Relaxed point defects in C3N4Al8 (R-3m)

Each is one defect in a periodic cell, named by the atoms that it adds and removes. Nearby atoms may have rearranged, and its site needn't be the most stable one. Unless it was free, the lattice is the bulk crystal's, which may come from another functional.

One N vacancy (Al56C21N27), relaxed in r2SCAN:
104
Lattice="6.4264 5.5655 0 -8.033 2.7827 0 -16.0661 -12.9861 18.449" pbc="T T T"
C 0 0 0
C -4.822 2.782 0.003
C -1.605 2.782 0.003
C 1.606 2.781 0.002
C -3.213 5.567 0.003
C -0.001 5.567 0.003
C 3.215 5.566 0.002
Al -4.821 0.928 0.965
Al -1.597 0.922 0.978
Al -6.437 3.705 0.978
Al -3.214 3.711 0.963
Al 0 3.71 0.965
Al 3.214 3.712 0.965
Al -1.607 6.505 0.978
N -8.033 0.929 2.822
N -4.823 0.928 2.805
N -1.606 0.928 2.822
N -6.427 3.711 2.822
N -3.213 3.711 2.802
N 0.002 3.708 2.805
N 3.215 3.714 2.805
Al -9.641 0 3.45
Al -6.427 -0.004 3.452
Al -3.217 0.003 3.452
Al -4.819 2.783 3.45
Al -1.607 2.785 3.45
Al 1.611 2.785 3.452
Al -8.033 2.783 3.574
N -4.796 -2.767 5.292
N -9.648 -0.011 5.291
N -6.425 -0.028 5.292
N -3.239 0.013 5.292
N -4.805 2.781 5.291
N -1.613 2.797 5.291
Al -9.64 -1.855 6.003
Al -6.409 -1.883 6.007
Al -3.197 -1.825 6.007
Al -8.033 0.734 6.024
Al -4.853 0.927 6.007
Al -1.775 1.025 6.024
Al -6.258 3.808 6.024
C -8.037 -4.637 7.91
C -12.85 -1.852 7.91
C -9.64 -1.855 7.93
C -6.427 -1.855 7.933
C -3.213 -1.855 7.933
C -8.032 0.923 7.91
C -4.82 0.928 7.933
Al -14.459 -2.783 8.274
Al -11.242 -2.788 8.332
Al -8.03 -2.777 8.333
Al -4.821 -2.775 8.333
Al -9.646 -0.001 8.332
Al -6.419 -0.003 8.333
Al -3.219 -0.005 8.333
Al -14.458 -4.631 10.176
Al -11.247 -4.637 10.165
Al -8.028 -4.642 10.177
Al -12.859 -1.858 10.176
Al -9.64 -1.855 10.165
Al -6.427 -1.856 10.165
Al -3.212 -1.855 10.165
C -12.855 -5.565 10.515
C -9.639 -5.564 10.515
C -14.459 -2.783 10.514
C -11.249 -2.78 10.514
C -8.034 -2.786 10.514
C -4.819 -2.784 10.515
C -9.636 0.001 10.514
Al -11.246 -8.349 12.46
Al -16.065 -5.566 12.459
Al -12.853 -5.566 12.46
Al -9.64 -5.565 12.46
Al -14.459 -2.783 12.462
Al -11.247 -2.783 12.46
Al -8.033 -2.784 12.459
N -16.066 -7.421 13.14
N -12.853 -7.421 13.14
N -9.639 -7.421 13.14
N -14.459 -4.638 13.142
N -11.246 -4.638 13.141
N -8.033 -4.638 13.141
N -12.853 -1.856 13.142
Al -19.279 -7.422 14.979
Al -16.066 -7.421 14.977
Al -12.852 -7.421 14.977
Al -9.639 -7.421 14.977
Al -14.459 -4.639 14.979
Al -11.246 -4.638 14.978
Al -8.033 -4.639 14.978
N -20.886 -8.349 15.64
N -17.672 -8.348 15.64
N -14.459 -8.349 15.639
N -11.246 -8.349 15.639
N -16.066 -5.566 15.639
N -12.852 -5.567 15.64
N -9.64 -5.566 15.639
Al -16.066 -11.133 17.476
Al -20.889 -8.352 17.477
Al -17.673 -8.344 17.477
Al -14.459 -8.349 17.475
Al -11.245 -8.348 17.476
Al -16.067 -5.565 17.476
Al -12.848 -5.568 17.477
